Relaxed structures: Cr(110) on LiGaO2(100) (β-NaFeO2 structure)

The metal film is strained to fit the substrate, and the learned potential PET-MAD placed it. DFT then relaxed the substrate's upper half and the film's two nearest planes, with the rest of the film rigid.

The substrate's slab alone (24 Ga, 24 Li and 48 O atoms), relaxed in r2SCAN+rVV10:
96
Lattice="0 4.9863 0 -18.9941 0 0 0 0 28.0489" pbc="T T F"
O -15.063 0.642 5.5
O -8.732 0.642 5.5
O -2.401 0.642 5.5
Li -18.28 2.515 5.519
Li -15.003 2.503 5.521
Li -11.949 2.515 5.519
Li -8.672 2.503 5.521
Li -5.618 2.515 5.519
Li -2.34 2.503 5.521
O -18.22 0.669 5.578
O -11.889 0.669 5.578
O -5.557 0.669 5.578
Ga -16.633 0.051 6.17
Ga -10.302 0.051 6.17
Ga -3.971 0.051 6.17
O -13.473 3.185 6.207
O -7.142 3.185 6.207
O -0.811 3.185 6.207
O -16.655 3.185 6.326
O -10.323 3.185 6.326
O -3.992 3.185 6.326
Ga -13.483 4.982 6.258
Ga -7.151 4.982 6.258
Ga -0.82 4.982 6.258
Li -13.45 2.545 7.984
Li -7.119 2.545 7.984
Li -0.788 2.545 7.984
O -13.533 0.578 8.069
O -7.202 0.578 8.069
O -0.87 0.578 8.069
O -16.563 0.679 8.064
O -10.231 0.679 8.064
O -3.9 0.679 8.064
Ga -16.633 2.577 8.057
Ga -10.301 2.577 8.057
Ga -3.97 2.577 8.057
O -15.106 3.165 8.901
O -8.775 3.165 8.901
O -2.443 3.165 8.901
Ga -15.03 0.029 8.968
Ga -8.699 0.029 8.968
Ga -2.368 0.029 8.968
Li -18.207 0.05 8.96
Li -11.876 0.05 8.96
Li -5.544 0.05 8.96
O -18.129 3.073 9.004
O -11.797 3.073 9.004
O -5.466 3.073 9.004
O -15.024 0.573 10.733
O -8.693 0.573 10.733
O -2.362 0.573 10.733
O -18.279 0.689 10.805
O -11.948 0.689 10.805
O -5.617 0.689 10.805
Li -15.079 2.549 10.79
Li -8.748 2.549 10.79
Li -2.416 2.549 10.79
Ga -18.198 2.551 10.773
Ga -11.867 2.551 10.773
Ga -5.535 2.551 10.773
O -13.419 3.177 11.55
O -7.088 3.177 11.55
O -0.756 3.177 11.55
Li -16.686 0.042 11.617
Ga -13.465 0.031 11.582
Li -10.355 0.042 11.617
Ga -7.133 0.031 11.582
Li -4.023 0.042 11.617
Ga -0.802 0.031 11.582
O -16.707 3.065 11.725
O -10.376 3.065 11.725
O -4.044 3.065 11.725
O -13.585 0.595 13.367
O -7.254 0.595 13.367
O -0.922 0.595 13.367
O -16.66 0.683 13.566
O -10.329 0.683 13.566
O -3.997 0.683 13.566
Li -13.477 2.536 13.55
Li -7.145 2.536 13.55
Li -0.814 2.536 13.55
Ga -16.821 2.56 13.556
Ga -10.49 2.56 13.556
Ga -4.158 2.56 13.556
Ga -15.119 4.877 13.963
Ga -8.788 4.877 13.963
Ga -2.456 4.877 13.963
O -15.179 3.138 14.248
O -8.848 3.138 14.248
O -2.517 3.138 14.248
O -18.285 3.127 14.342
O -11.953 3.127 14.342
O -5.622 3.127 14.342
Li -18.309 4.934 14.289
Li -11.977 4.934 14.289
Li -5.646 4.934 14.289

The strained film alone (64 Cr atoms), relaxed in r2SCAN+rVV10:
64
Lattice="0 4.9863 0 -18.9941 0 0 0 0 28.0489" pbc="T T F"
Cr -9.98 0.302 16.496
Cr -0.483 0.302 16.496
Cr -12.355 0.925 16.496
Cr -2.858 0.925 16.496
Cr -14.729 1.549 16.496
Cr -5.232 1.549 16.496
Cr -17.103 2.172 16.496
Cr -7.606 2.172 16.496
Cr -9.98 2.795 16.496
Cr -0.483 2.795 16.496
Cr -12.355 3.419 16.496
Cr -2.858 3.419 16.496
Cr -14.729 4.042 16.496
Cr -5.232 4.042 16.496
Cr -17.103 4.665 16.496
Cr -7.606 4.665 16.496
Cr -15.916 0.614 18.614
Cr -6.419 0.614 18.614
Cr -18.29 1.237 18.614
Cr -8.793 1.237 18.614
Cr -11.168 1.86 18.614
Cr -1.671 1.86 18.614
Cr -13.542 2.484 18.614
Cr -4.045 2.484 18.614
Cr -15.916 3.107 18.614
Cr -6.419 3.107 18.614
Cr -18.29 3.73 18.614
Cr -8.793 3.73 18.614
Cr -11.168 4.354 18.614
Cr -1.671 4.354 18.614
Cr -13.542 4.977 18.614
Cr -4.045 4.977 18.614
Cr -9.981 0.302 20.735
Cr -0.484 0.302 20.735
Cr -12.355 0.925 20.735
Cr -2.858 0.925 20.735
Cr -14.729 1.548 20.735
Cr -5.232 1.548 20.735
Cr -17.103 2.172 20.735
Cr -7.606 2.172 20.735
Cr -9.981 2.795 20.735
Cr -0.484 2.795 20.735
Cr -12.355 3.418 20.735
Cr -2.858 3.418 20.735
Cr -14.729 4.042 20.735
Cr -5.232 4.042 20.735
Cr -17.103 4.665 20.735
Cr -7.606 4.665 20.735
Cr -15.916 0.613 22.817
Cr -6.419 0.613 22.817
Cr -18.291 1.237 22.817
Cr -8.794 1.237 22.817
Cr -11.168 1.86 22.817
Cr -1.671 1.86 22.817
Cr -13.542 2.483 22.817
Cr -4.045 2.483 22.817
Cr -15.916 3.107 22.817
Cr -6.419 3.107 22.817
Cr -18.291 3.73 22.817
Cr -8.793 3.73 22.817
Cr -11.168 4.353 22.817
Cr -1.671 4.353 22.817
Cr -13.542 4.976 22.817
Cr -4.045 4.976 22.817
